Relaxed structures: Sr2SbCl

One point defect at a time was put into Sr2SbCl: Sr vacancy (6-fold site); Sb vacancy. The perfect cell has 36 atoms. Its lattice was held, and the atoms relaxed.

Sr2SbCl (P3m1), relaxed in WC (SIESTA):
{"group": "P3m1", "cell": {"a": 4.773, "c": 7.683}, "sites": [["Cl", "1a", 0, 0, 0.9731], ["Sb", "1c", "2/3", "1/3", 0.549], ["Sr", "1a", 0, 0, 0.3494], ["Sr", "1b", "1/3", "2/3", 0.78]]}

A neutral Sr vacancy (6-fold site) in Sr2SbCl (P3m1), 36-atom cell, spin-polarized, relaxed in PBEsol (VASP):
{"group": "R3m", "cell": {"a": 14.409, "c": 23.143}, "sites": [["Cl", "9b", 0.1879, 0.3757, 0.4457], ["Cl", "9b", 0.2183, 0.1091, 0.4552], ["Cl", "9b", 0.2202, 0.1101, 0.1191], ["Sb", "9b", 0.1082, 0.5541, 0.5936], ["Sb", "9b", 0.11, 0.22, 0.2608], ["Sb", "9b", 0.1109, 0.2218, 0.599], ["Sr", "3a", 0, 0, 0.1821], ["Sr", "3a", 0, 0, 0.5218], ["Sr", "9b", 0.2198, 0.1099, 0.3307], ["Sr", "9b", 0.2205, 0.1102, 0.9947], ["Sr", "9b", 0.2208, 0.4415, 0.3297], ["Sr", "18c", 0.0009, 0.3292, 0.5175]]}

A neutral Sr vacancy (6-fold site) in Sr2SbCl (P3m1), 36-atom cell, spin-polarized, relaxed in WC (SIESTA):
{"group": "R3m", "cell": {"a": 14.32, "c": 23.048}, "sites": [["Cl", "9b", 0.1738, 0.3476, 0.4412], ["Cl", "9b", 0.2199, 0.11, 0.4566], ["Cl", "9b", 0.222, 0.111, 0.1205], ["Sb", "9b", 0.1096, 0.2192, 0.2607], ["Sb", "9b", 0.1107, 0.2213, 0.9255], ["Sb", "9b", 0.111, 0.222, 0.6], ["Sr", "3a", 0, 0, 0.1818], ["Sr", "3a", 0, 0, 0.5211], ["Sr", "9b", 0.2203, 0.1102, 0.9958], ["Sr", "9b", 0.2205, 0.4411, 0.3304], ["Sr", "9b", 0.2217, 0.1109, 0.3316], ["Sr", "18c", 0.0006, 0.3288, 0.5174]]}

A neutral Sb vacancy in Sr2SbCl (P3m1), 36-atom cell, spin-polarized, relaxed in PBEsol (VASP):
{"group": "R3m", "cell": {"a": 14.409, "c": 23.143}, "sites": [["Cl", "9b", 0.0973, 0.5486, 0.8974], ["Cl", "9b", 0.1074, 0.2147, 0.8984], ["Cl", "9b", 0.1106, 0.5553, 0.2299], ["Sb", "3a", 0, 0, 0.3702], ["Sb", "3a", 0, 0, 0.7086], ["Sb", "18c", 0.0021, 0.3296, 0.04], ["Sr", "9b", 0.102, 0.2041, 0.107], ["Sr", "9b", 0.108, 0.554, 0.4397], ["Sr", "9b", 0.1107, 0.2214, 0.4377], ["Sr", "9b", 0.2203, 0.4406, 0.6274], ["Sr", "9b", 0.2221, 0.4443, 0.9605], ["Sr", "9b", 0.2222, 0.1111, 0.6312]]}

A neutral Sb vacancy in Sr2SbCl (P3m1), 36-atom cell, spin-polarized, relaxed in WC (SIESTA) (doubtful):
{"group": "R3m", "cell": {"a": 14.32, "c": 23.048}, "sites": [["Cl", "9b", 0.1031, 0.5516, 0.8976], ["Cl", "9b", 0.1087, 0.2173, 0.8989], ["Cl", "9b", 0.1111, 0.2222, 0.5643], ["Sb", "3a", 0, 0, 0.3706], ["Sb", "3a", 0, 0, 0.7091], ["Sb", "18c", 0.0029, 0.3293, 0.0396], ["Sr", "9b", 0.0997, 0.1993, 0.1068], ["Sr", "9b", 0.1066, 0.5533, 0.4396], ["Sr", "9b", 0.111, 0.2219, 0.4382], ["Sr", "9b", 0.2217, 0.1108, 0.9608], ["Sr", "9b", 0.2218, 0.1109, 0.2929], ["Sr", "9b", 0.222, 0.111, 0.6305]]}
